Relaxed structures: Pm-3n Mo3Si(100) on I4/mmm Y2BiO2(001)

5 cells of Mo3Si(100) on 8 of Y2BiO2(001), with [02-1] along [1-10]; the film is strained by −0.2% and −0.2% in the plane and +0.3% along its normal. The learned potential PET-MAD placed the film on the substrate, for up to three pairs of terminations. DFT then relaxed up to 6 Å on each side of the interface, with the rest of the substrate held and the rest of the film rigid, and the same atoms of each slab alone.

The interface (16 Bi, 75 Mo, 32 O, 25 Si and 32 Y atoms), relaxed in r2SCAN+rVV10:
180
Lattice="7.7103 7.7103 0 -7.7103 7.7103 0 0 0 38.4" pbc="T T F"
Bi -0.008 3.854 6.789
Bi 3.847 3.854 6.789
Bi -3.863 7.709 6.789
Bi -0.008 7.709 6.789
Bi 3.847 7.709 6.789
Bi 7.703 7.71 6.789
Bi -0.008 11.565 6.789
Bi 3.847 11.565 6.789
Y 1.917 1.928 9.253
Y -1.938 5.783 9.253
Y 1.917 5.783 9.253
Y 5.772 5.783 9.253
Y -1.938 9.638 9.253
Y 1.917 9.638 9.253
Y 5.772 9.638 9.253
Y 1.917 13.493 9.253
O -0.009 1.929 10.373
O -1.936 3.856 10.372
O 1.919 3.856 10.372
O -3.864 5.784 10.373
O -0.009 5.784 10.373
O 3.847 5.784 10.373
O -5.791 7.711 10.372
O -1.936 7.711 10.372
O 1.919 7.711 10.372
O 5.774 7.711 10.372
O -3.864 9.639 10.373
O -0.009 9.639 10.373
O 3.847 9.639 10.373
O -1.936 11.566 10.372
O 1.919 11.566 10.372
O -0.009 13.494 10.373
Y -0.011 3.858 11.46
Y 3.845 3.858 11.46
Y -3.866 7.713 11.46
Y -0.011 7.713 11.46
Y 3.845 7.713 11.46
Y 7.7 7.713 11.46
Y -0.011 11.568 11.46
Y 3.845 11.568 11.46
Bi -1.928 1.928 13.669
Bi 1.928 1.928 13.669
Bi -5.783 5.783 13.669
Bi -1.928 5.783 13.669
Bi 1.928 5.783 13.669
Bi 5.783 5.783 13.669
Bi -1.928 9.638 13.669
Bi 1.928 9.638 13.669
Y 3.858 11.551 15.849
Y 0 3.834 15.873
Y 3.868 3.893 15.938
Y -3.858 7.738 15.864
Y -0.003 7.72 15.85
Y 3.87 7.668 15.928
Y -0.019 11.611 15.917
Y -0.018 15.396 15.937
O -3.857 5.783 16.936
O 0.003 1.919 17.045
O -1.933 3.831 16.995
O 1.914 3.864 17
O 0 5.786 16.954
O -5.772 7.714 16.997
O -1.927 7.732 16.994
O 1.911 7.694 17.013
O 3.871 9.629 16.986
O -3.863 9.654 17.034
O -0.015 9.65 16.971
O 1.939 11.583 17.008
O 3.864 5.784 17.134
O 5.777 7.684 17.058
O -1.924 11.598 17.057
O -0.018 13.497 17.12
Y -1.933 5.78 17.966
Y 1.925 9.639 17.986
Y 1.928 1.938 18.082
Y -5.743 5.806 18.072
Y 1.881 5.766 18.102
Y 5.781 9.614 18.095
Y -1.926 9.661 18.072
Y 5.781 5.787 18.259
Si -2.734 3.356 20.895
Si 3.45 6.426 20.894
Si -1.164 7.988 20.883
Mo -3.887 11.46 20.914
Si 0.376 12.629 20.884
Mo 0 15.31 20.914
Mo 1.542 4.462 20.968
Mo -0.814 5.289 20.957
Mo -3.08 6.048 20.962
Mo -5.428 6.883 20.979
Mo 5.341 8.353 20.961
Mo 3.08 9.121 20.959
Si -5.799 9.525 21.002
Mo 0.735 9.923 20.963
Mo -1.52 10.706 20.971
Mo -0.426 2.572 21.82
Mo 1.132 7.206 21.82
Mo -3.464 8.773 21.823
Mo 2.682 11.844 21.82
Mo -1.942 13.383 21.832
Mo 2.291 2.978 23.299
Mo -2.336 4.509 23.282
Si 0.364 4.901 23.276
Mo 3.072 5.289 23.277
Si -4.254 6.44 23.281
Mo -1.553 6.834 23.279
Mo 3.83 7.593 23.282
Si 6.546 7.984 23.266
Mo -6.182 8.367 23.301
Mo -0.788 9.139 23.283
Si 1.911 9.526 23.281
Mo 4.609 9.913 23.283
Si -2.728 11.07 23.269
Mo -0.01 11.461 23.283
Mo 0.748 13.764 23.278
Mo -0.407 2.586 24.382
Mo 1.14 7.214 24.379
Mo -3.483 8.755 24.383
Mo 2.68 11.838 24.379
Mo -1.945 13.382 24.38
Si -2.716 3.358 25.679
Mo 1.524 4.514 25.678
Mo -0.789 5.287 25.678
Mo -3.102 6.056 25.678
Si 3.453 6.442 25.679
Mo -5.415 6.829 25.678
Si -1.174 7.984 25.679
Mo 5.379 8.371 25.678
Mo 3.066 9.14 25.678
Si -5.8 9.526 25.679
Mo 0.753 9.913 25.678
Mo -1.56 10.682 25.678
Mo -3.873 11.455 25.678
Si 0.369 12.61 25.679
Mo -0.018 15.309 25.678
Mo -0.402 2.587 26.876
Mo 1.141 7.213 26.876
Mo -3.486 8.755 26.876
Mo 2.683 11.839 26.876
Mo -1.944 13.381 26.876
Mo 2.296 2.969 28.112
Mo -2.33 4.511 28.112
Si 0.37 4.902 28.109
Mo 3.07 5.289 28.114
Si -4.256 6.444 28.109
Mo -1.556 6.831 28.114
Mo 3.838 7.595 28.112
Si 6.539 7.986 28.109
Mo -6.183 8.373 28.114
Mo -0.788 9.137 28.112
Si 1.912 9.528 28.109
Mo 4.612 9.915 28.114
Si -2.714 11.07 28.109
Mo -0.014 11.457 28.114
Mo 0.754 13.763 28.112
Mo -0.399 2.588 29.347
Mo 1.143 7.214 29.347
Mo -3.483 8.756 29.347
Mo 2.685 11.84 29.347
Mo -1.941 13.382 29.347
Mo 1.529 4.519 30.485
Mo -0.781 5.29 30.484
Mo -3.097 6.061 30.485
Mo -5.407 6.832 30.484
Mo 5.387 8.374 30.484
Mo 3.071 9.145 30.485
Mo 0.761 9.916 30.484
Mo -1.555 10.687 30.485
Mo -3.865 11.458 30.484
Mo -0.013 15.313 30.485
Si -2.711 3.364 30.652
Si 3.457 6.448 30.652
Si -1.169 7.99 30.652
Si -5.795 9.532 30.652
Si 0.373 12.616 30.652
Mo -0.4 2.57 31.669
Mo 1.142 7.196 31.669
Mo -3.484 8.738 31.669
Mo 2.685 11.823 31.669
Mo -1.942 13.365 31.669

The strained slab of Pm-3n Mo3Si(100) alone (75 Mo and 25 Si atoms), relaxed in r2SCAN+rVV10:
100
Lattice="7.7103 7.7103 0 -7.7103 7.7103 0 0 0 24" pbc="T T F"
Si -2.721 3.358 6.572
Si 3.448 6.44 6.573
Si -1.179 7.986 6.573
Si -5.805 9.527 6.571
Si 0.364 12.611 6.572
Mo 1.539 4.508 6.718
Mo -0.811 5.292 6.718
Mo -3.087 6.051 6.717
Mo -5.438 6.834 6.718
Mo 5.356 8.376 6.718
Mo 3.079 9.134 6.716
Mo 0.73 9.919 6.716
Mo -1.545 10.679 6.715
Mo -3.896 11.457 6.714
Mo -0.004 15.304 6.717
Mo -0.408 2.587 7.532
Mo 1.134 7.213 7.532
Mo -3.492 8.755 7.533
Mo 2.677 11.839 7.533
Mo -1.95 13.382 7.533
Mo 2.283 2.964 8.995
Mo -2.343 4.506 8.995
Si 0.363 4.9 8.987
Mo 3.07 5.294 8.995
Si -4.263 6.442 8.987
Mo -1.556 6.836 8.995
Mo 3.825 7.59 8.995
Si 6.532 7.984 8.987
Mo -6.182 8.378 8.995
Mo -0.801 9.132 8.995
Si 1.905 9.526 8.986
Mo 4.612 9.921 8.994
Si -2.721 11.068 8.986
Mo -0.014 11.463 8.995
Mo 0.741 13.759 8.995
Mo -0.407 2.587 10.108
Mo 1.135 7.213 10.108
Mo -3.491 8.755 10.108
Mo 2.676 11.839 10.108
Mo -1.95 13.381 10.108
Si -2.72 3.358 11.395
Mo 1.52 4.514 11.394
Mo -0.794 5.287 11.394
Mo -3.106 6.056 11.394
Si 3.448 6.442 11.395
Mo -5.42 6.829 11.394
Si -1.178 7.984 11.395
Mo 5.374 8.371 11.394
Mo 3.062 9.14 11.394
Si -5.804 9.526 11.395
Mo 0.748 9.913 11.394
Mo -1.564 10.682 11.394
Mo -3.878 11.455 11.394
Si 0.364 12.61 11.395
Mo -0.022 15.308 11.394
Mo -0.406 2.587 12.592
Mo 1.136 7.213 12.592
Mo -3.49 8.755 12.592
Mo 2.678 11.839 12.592
Mo -1.948 13.381 12.592
Mo 2.291 2.968 13.828
Mo -2.335 4.51 13.828
Si 0.366 4.902 13.825
Mo 3.065 5.289 13.83
Si -4.26 6.444 13.825
Mo -1.561 6.831 13.83
Mo 3.833 7.595 13.828
Si 6.534 7.986 13.825
Mo -6.187 8.373 13.83
Mo -0.793 9.136 13.828
Si 1.908 9.528 13.825
Mo 4.607 9.915 13.83
Si -2.718 11.07 13.825
Mo -0.019 11.457 13.83
Mo 0.749 13.763 13.828
Mo -0.403 2.587 15.063
Mo 1.139 7.213 15.063
Mo -3.488 8.755 15.063
Mo 2.681 11.84 15.063
Mo -1.946 13.382 15.063
Mo 1.525 4.519 16.201
Mo -0.786 5.289 16.2
Mo -3.102 6.061 16.201
Mo -5.412 6.831 16.2
Mo 5.382 8.374 16.2
Mo 3.067 9.145 16.201
Mo 0.756 9.916 16.2
Mo -1.559 10.687 16.201
Mo -3.87 11.458 16.2
Mo -0.017 15.313 16.201
Si -2.716 3.364 16.368
Si 3.453 6.448 16.368
Si -1.174 7.99 16.368
Si -5.8 9.532 16.368
Si 0.369 12.616 16.368
Mo -0.404 2.57 17.385
Mo 1.138 7.196 17.385
Mo -3.488 8.738 17.385
Mo 2.68 11.822 17.385
Mo -1.946 13.364 17.385

The interface (16 Bi, 75 Mo, 32 O, 25 Si and 32 Y atoms), relaxed in r2SCAN+rVV10:
180
Lattice="7.7103 7.7103 0 -7.7103 7.7103 0 0 0 38.4" pbc="T T F"
Y -1.931 1.931 7.609
Y 1.924 1.932 7.609
Y -5.786 5.787 7.609
Y -1.931 5.787 7.609
Y 1.924 5.787 7.609
Y 5.779 5.787 7.609
Y -1.931 9.642 7.609
Y 1.924 9.642 7.609
O -0.004 1.931 8.578
O -1.929 3.858 8.581
O 1.926 3.858 8.581
O -3.859 5.786 8.578
O -0.004 5.786 8.578
O 3.851 5.787 8.578
O -5.785 7.713 8.581
O -1.929 7.713 8.581
O 1.926 7.713 8.581
O 5.781 7.713 8.581
O -3.859 9.642 8.578
O -0.004 9.642 8.578
O 3.851 9.642 8.578
O -1.929 11.568 8.581
O 1.926 11.568 8.581
O -0.004 13.497 8.578
Y -0.005 3.856 9.806
Y 3.85 3.856 9.806
Y -3.86 7.712 9.806
Y -0.005 7.712 9.806
Y 3.85 7.712 9.806
Y 7.705 7.712 9.806
Y -0.005 11.567 9.806
Y 3.85 11.567 9.806
Bi -1.928 1.928 11.867
Bi 1.928 1.928 11.867
Bi -5.783 5.783 11.867
Bi -1.928 5.783 11.867
Bi 1.928 5.783 11.867
Bi 5.783 5.783 11.867
Bi -1.928 9.638 11.867
Bi 1.928 9.638 11.867
Y -3.857 3.866 13.977
Y 0.019 3.887 13.961
Y 3.855 3.882 13.982
Y -3.874 7.685 13.962
Y 0.001 7.707 13.977
Y 3.883 7.716 14.001
Y -0.029 11.566 14.001
Y -0.001 15.401 13.982
O 0.038 1.938 15.058
O -1.919 3.907 15.107
O 1.938 3.859 15.13
O -3.849 5.771 15.139
O -0.007 5.801 15.139
O -5.794 7.714 15.129
O -1.937 7.666 15.109
O 1.947 7.715 15.108
O 5.804 7.702 15.147
O -3.894 9.635 15.058
O -1.95 11.581 15.147
O 1.907 11.568 15.107
O 3.881 5.805 15.188
O -0.015 9.626 15.157
O 3.869 9.657 15.157
O -0.028 13.478 15.187
Y -1.846 1.984 16.113
Y -2.01 9.589 16.114
Y 1.927 1.932 16.211
Y -5.773 5.797 16.166
Y -1.928 5.786 16.244
Y 1.916 5.776 16.167
Y 1.927 9.642 16.156
Y 5.782 5.787 16.262
Bi -0.083 3.776 18.379
Bi -3.78 7.802 18.378
Bi 3.648 3.969 18.565
Bi 1.019 7.482 18.584
Bi -7.511 7.611 18.564
Bi 4.824 8.401 18.642
Bi -0.978 10.89 18.643
Bi 2.826 11.805 18.586
Mo 1.923 1.935 19.858
Mo -2.588 3.34 19.965
Mo 3.39 6.504 19.996
Mo -1.275 8.241 19.965
Mo 0.456 12.788 19.996
Si -1.932 5.791 21.107
Mo -0.748 1.507 21.165
Mo -0.014 3.881 21.206
Si 2.587 4.274 21.235
Mo -4.584 5.407 21.21
Mo 0.718 6.175 21.21
Mo 6.192 6.945 21.156
Si -6.451 7.309 21.235
Mo -3.85 7.701 21.206
Mo -3.116 10.075 21.166
Mo -2.347 12.347 21.156
Mo 1.545 8.522 21.268
Si 4.186 8.907 21.285
Si -0.341 10.385 21.286
Mo 2.3 10.77 21.27
Mo 1.923 1.936 22.331
Mo -2.657 3.464 22.375
Mo 3.486 6.569 22.376
Mo -1.208 8.119 22.374
Mo 0.359 12.724 22.376
Mo 0.005 0.009 23.61
Si -0.376 2.703 23.595
Mo 3.841 3.864 23.611
Mo 1.535 4.641 23.642
Mo -0.789 5.406 23.619
Si 5.778 5.791 23.596
Mo -3.077 6.176 23.618
Mo -5.4 6.942 23.642
Si 1.143 7.328 23.593
Mo 5.4 8.486 23.61
Si -3.489 8.88 23.595
Mo -1.555 10.807 23.611
Si 2.702 11.965 23.593
Mo 3.09 9.267 23.666
Mo 0.755 10.026 23.667
Mo 1.923 1.936 24.821
Mo -2.702 3.477 24.841
Mo 3.466 6.56 24.84
Mo -1.163 8.105 24.841
Mo 0.38 12.732 24.84
Mo -0.776 1.55 26.049
Mo -0.005 3.864 26.049
Si 2.693 4.249 26.048
Mo -4.631 5.406 26.049
Si -1.933 5.791 26.048
Mo 0.766 6.176 26.049
Mo 6.163 6.948 26.049
Si -6.559 7.333 26.048
Mo -3.86 7.718 26.049
Mo 1.537 8.491 26.049
Si 4.235 8.875 26.048
Mo -3.089 10.032 26.049
Si -0.391 10.417 26.048
Mo 2.308 10.802 26.049
Mo -2.318 12.344 26.049
Mo 1.923 1.936 27.298
Mo -2.703 3.478 27.298
Mo 3.465 6.562 27.298
Mo -1.161 8.104 27.298
Mo 0.381 12.73 27.298
Mo -0.002 0.007 28.43
Si -0.39 2.709 28.44
Mo 3.846 3.866 28.43
Mo 1.54 4.633 28.43
Mo -0.78 5.408 28.43
Si 5.778 5.793 28.44
Mo -3.086 6.176 28.43
Mo -5.406 6.95 28.43
Si 1.152 7.335 28.44
Mo 5.388 8.492 28.43
Si -3.474 8.877 28.44
Mo 3.083 9.26 28.43
Mo 0.762 10.034 28.43
Mo -1.544 10.802 28.43
Si 2.694 11.961 28.44
Mo 1.925 1.936 29.869
Mo -2.701 3.478 29.869
Mo 3.467 6.562 29.869
Mo -1.159 8.104 29.869
Mo 0.383 12.731 29.869
Mo -0.786 1.504 30.688
Mo 0.012 3.903 30.691
Mo -4.614 5.445 30.691
Mo 0.756 6.13 30.688
Mo 6.181 6.987 30.691
Mo -3.871 7.672 30.688
Mo 1.554 8.529 30.691
Mo -3.072 10.071 30.691
Mo 2.298 10.757 30.688
Mo -2.328 12.299 30.688
Si 2.696 4.249 30.805
Si -1.93 5.791 30.805
Si -6.556 7.333 30.805
Si 4.238 8.875 30.805
Si -0.388 10.417 30.805

The strained slab of Pm-3n Mo3Si(100) alone (75 Mo and 25 Si atoms), relaxed in r2SCAN+rVV10:
100
Lattice="7.7103 7.7103 0 -7.7103 7.7103 0 0 0 24" pbc="T T F"
Mo 1.917 1.938 6.669
Mo -2.716 3.485 6.668
Mo 3.48 6.556 6.67
Mo -1.166 8.105 6.668
Mo 0.367 12.736 6.669
Si 2.691 4.249 7.627
Si -1.932 5.791 7.627
Si -6.56 7.334 7.628
Si 4.236 8.877 7.627
Si -0.391 10.417 7.628
Mo -0.781 1.548 7.793
Mo -0.001 3.865 7.788
Mo -4.628 5.406 7.789
Mo 0.76 6.176 7.792
Mo 6.165 6.948 7.788
Mo -3.867 7.718 7.792
Mo 1.541 8.492 7.79
Mo -3.086 10.033 7.789
Mo 2.301 10.802 7.792
Mo -2.327 12.345 7.791
Mo 1.922 1.936 8.968
Mo -2.706 3.478 8.968
Mo 3.463 6.564 8.97
Mo -1.164 8.105 8.968
Mo 0.377 12.731 8.969
Mo 0 0.012 10.162
Si -0.392 2.709 10.173
Mo 3.841 3.861 10.162
Mo 1.542 4.638 10.161
Mo -0.785 5.403 10.161
Si 5.776 5.793 10.174
Mo -3.084 6.18 10.162
Mo -5.412 6.945 10.161
Si 1.149 7.334 10.173
Mo 5.382 8.487 10.162
Si -3.476 8.876 10.173
Mo 3.084 9.264 10.162
Mo 0.756 10.03 10.161
Mo -1.542 10.806 10.162
Si 2.693 11.96 10.173
Mo 1.921 1.936 11.429
Mo -2.705 3.478 11.428
Mo 3.462 6.562 11.429
Mo -1.163 8.104 11.429
Mo 0.379 12.73 11.429
Mo -0.778 1.55 12.611
Mo -0.007 3.864 12.61
Si 2.691 4.249 12.61
Mo -4.633 5.406 12.61
Si -1.935 5.791 12.61
Mo 0.764 6.176 12.611
Mo 6.161 6.949 12.61
Si -6.561 7.333 12.61
Mo -3.862 7.718 12.611
Mo 1.535 8.491 12.61
Si 4.233 8.875 12.61
Mo -3.091 10.033 12.61
Si -0.393 10.417 12.61
Mo 2.306 10.803 12.611
Mo -2.32 12.345 12.611
Mo 1.921 1.936 13.859
Mo -2.705 3.478 13.859
Mo 3.463 6.562 13.859
Mo -1.163 8.104 13.859
Mo 0.379 12.731 13.859
Mo -0.004 0.007 14.992
Si -0.392 2.709 15.001
Mo 3.844 3.866 14.991
Mo 1.538 4.634 14.992
Mo -0.782 5.408 14.991
Si 5.776 5.793 15.001
Mo -3.088 6.176 14.992
Mo -5.408 6.95 14.991
Si 1.15 7.335 15.001
Mo 5.386 8.492 14.991
Si -3.476 8.877 15.001
Mo 3.08 9.26 14.992
Mo 0.76 10.034 14.991
Mo -1.546 10.802 14.992
Si 2.692 11.962 15.001
Mo 1.923 1.936 16.43
Mo -2.703 3.478 16.43
Mo 3.465 6.562 16.43
Mo -1.161 8.105 16.43
Mo 0.381 12.731 16.43
Mo -0.789 1.504 17.249
Mo 0.753 6.13 17.249
Mo -3.873 7.672 17.249
Mo 2.296 10.757 17.249
Mo -2.331 12.299 17.249
Mo 0.01 3.903 17.252
Mo -4.616 5.445 17.252
Mo 6.178 6.987 17.252
Mo 1.552 8.529 17.252
Mo -3.074 10.071 17.252
Si 2.694 4.249 17.367
Si -1.932 5.791 17.367
Si -6.559 7.333 17.367
Si 4.236 8.875 17.367
Si -0.39 10.417 17.367

The interface (16 Bi, 75 Mo, 32 O, 25 Si and 32 Y atoms), relaxed in r2SCAN+rVV10:
180
Lattice="7.7103 7.7103 0 -7.7103 7.7103 0 0 0 38.4" pbc="T T F"
Bi -0.008 3.854 7.098
Bi 3.847 3.854 7.098
Bi -3.863 7.709 7.098
Bi -0.008 7.709 7.098
Bi 3.847 7.709 7.098
Bi 7.703 7.71 7.098
Bi -0.008 11.565 7.098
Bi 3.847 11.565 7.098
Y 1.917 1.928 9.562
Y -1.938 5.783 9.562
Y 1.917 5.783 9.562
Y 5.772 5.783 9.562
Y -1.938 9.638 9.562
Y 1.917 9.638 9.562
Y 5.772 9.638 9.562
Y 1.917 13.493 9.562
O -0.009 1.929 10.681
O -1.936 3.856 10.681
O 1.919 3.856 10.681
O -3.864 5.784 10.681
O -0.009 5.784 10.681
O 3.847 5.784 10.681
O -5.791 7.711 10.681
O -1.936 7.711 10.681
O 1.919 7.711 10.681
O 5.774 7.711 10.681
O -3.864 9.639 10.681
O -0.009 9.639 10.681
O 3.847 9.639 10.681
O -1.936 11.566 10.681
O 1.919 11.566 10.681
O -0.009 13.494 10.681
Y -0.011 3.858 11.768
Y 3.845 3.858 11.768
Y -3.866 7.713 11.768
Y -0.011 7.713 11.768
Y 3.845 7.713 11.768
Y 7.7 7.713 11.768
Y -0.011 11.568 11.768
Y 3.845 11.568 11.768
Bi -1.928 1.928 13.978
Bi 1.928 1.928 13.978
Bi -5.783 5.783 13.978
Bi -1.928 5.783 13.978
Bi 1.928 5.783 13.978
Bi 5.783 5.783 13.978
Bi -1.928 9.638 13.978
Bi 1.928 9.638 13.978
Y -0.016 0.075 16.097
Y -3.903 11.498 16.125
Y 0.07 11.522 16.079
Y -3.813 7.716 16.207
Y 3.773 7.728 16.178
Y -3.824 3.898 16.256
Y -0.055 3.863 16.288
Y 0.054 7.661 16.278
O 0.016 13.509 17.113
O 3.798 5.731 17.217
O 5.741 7.726 17.197
O -1.898 11.498 17.152
O 1.914 3.822 17.332
O -5.801 7.751 17.253
O -3.837 9.629 17.345
O 0.079 9.647 17.301
O 3.831 9.65 17.334
O 1.934 11.611 17.314
O -0.052 1.912 17.373
O -3.847 5.835 17.396
O -1.884 7.71 17.358
O -1.952 3.858 17.459
O 0.008 5.759 17.465
O 1.944 7.695 17.465
Y -1.924 13.443 18.058
Y -1.83 9.66 18.336
Y 1.837 13.575 18.305
Y 1.909 1.918 18.372
Y 1.984 5.706 18.479
Y -1.945 5.814 18.531
Y 5.71 9.545 18.451
Y 1.961 9.722 18.455
Mo -0.318 3.278 20.673
Mo 5.749 6.389 20.737
Mo 0.969 7.829 20.664
Mo -3.563 9.299 20.732
Mo 2.839 12.255 20.685
Si -2.722 11.689 21.377
Si 0.372 5.532 21.548
Si -4.273 6.955 21.466
Si 6.57 8.659 21.538
Si 1.878 10.079 21.626
Mo -0.035 12.043 21.634
Mo 2.324 3.588 21.695
Mo 3.069 5.878 21.737
Mo -1.621 7.434 21.727
Mo 3.843 8.203 21.662
Mo -6.183 8.941 21.741
Mo -0.811 9.769 21.715
Mo 4.607 10.507 21.707
Mo 0.761 14.378 21.695
Mo -2.296 5.119 21.796
Mo -0.385 3.193 22.949
Mo 1.125 7.803 22.941
Mo 2.665 12.435 22.946
Mo 5.77 6.261 22.977
Mo -3.494 9.364 22.977
Mo -0.026 0.482 24.137
Si 1.909 2.422 24.133
Si -2.72 3.947 24.142
Mo 3.848 4.348 24.138
Mo 1.513 5.107 24.131
Si 3.448 7.051 24.122
Mo -5.405 7.428 24.13
Si -1.178 8.581 24.13
Mo 5.388 8.969 24.121
Mo 3.055 9.736 24.132
Mo 0.75 10.512 24.126
Mo -1.575 11.282 24.118
Si 0.368 13.201 24.108
Mo -0.775 5.894 24.152
Mo -3.119 6.648 24.151
Mo -0.405 3.182 25.402
Mo 5.766 6.271 25.405
Mo 1.14 7.816 25.4
Mo -3.489 9.354 25.411
Mo 2.672 12.433 25.397
Mo 2.293 3.572 26.58
Mo -2.333 5.114 26.58
Si 0.365 5.498 26.579
Mo 3.064 5.884 26.58
Si -4.261 7.04 26.579
Mo -1.562 7.426 26.58
Mo 3.835 8.198 26.58
Si 6.533 8.583 26.579
Mo -6.188 8.968 26.58
Mo -0.791 9.74 26.58
Si 1.907 10.125 26.579
Mo 4.606 10.51 26.58
Si -2.719 11.667 26.579
Mo -0.02 12.052 26.58
Mo 0.751 14.366 26.58
Mo -0.405 3.186 27.828
Mo 5.763 6.27 27.828
Mo 1.137 7.812 27.828
Mo -3.489 9.354 27.828
Mo 2.679 12.438 27.828
Mo -0.024 0.489 28.96
Si 1.908 2.417 28.97
Si -2.718 3.959 28.97
Mo 3.838 4.341 28.961
Mo 1.518 5.115 28.96
Mo -0.788 5.883 28.961
Mo -3.108 6.658 28.96
Si 3.45 7.043 28.97
Mo -5.414 7.425 28.961
Si -1.176 8.585 28.97
Mo 5.38 8.967 28.961
Mo 3.06 9.742 28.96
Mo 0.754 10.509 28.961
Mo -1.566 11.284 28.96
Si 0.366 13.211 28.97
Mo -0.403 3.186 30.399
Mo 5.765 6.27 30.399
Mo 1.139 7.812 30.399
Mo -3.487 9.354 30.399
Mo 2.681 12.438 30.399
Mo 2.31 3.61 31.221
Mo -2.316 5.152 31.221
Mo 3.054 5.838 31.219
Mo -1.573 7.38 31.219
Mo 3.852 8.236 31.221
Mo -6.199 8.922 31.219
Mo -0.774 9.778 31.221
Mo 4.596 10.464 31.219
Mo -0.031 12.006 31.219
Mo 0.768 14.405 31.221
Si 0.368 5.498 31.336
Si -4.258 7.04 31.336
Si 6.536 8.582 31.336
Si 1.91 10.124 31.336
Si -2.716 11.667 31.336
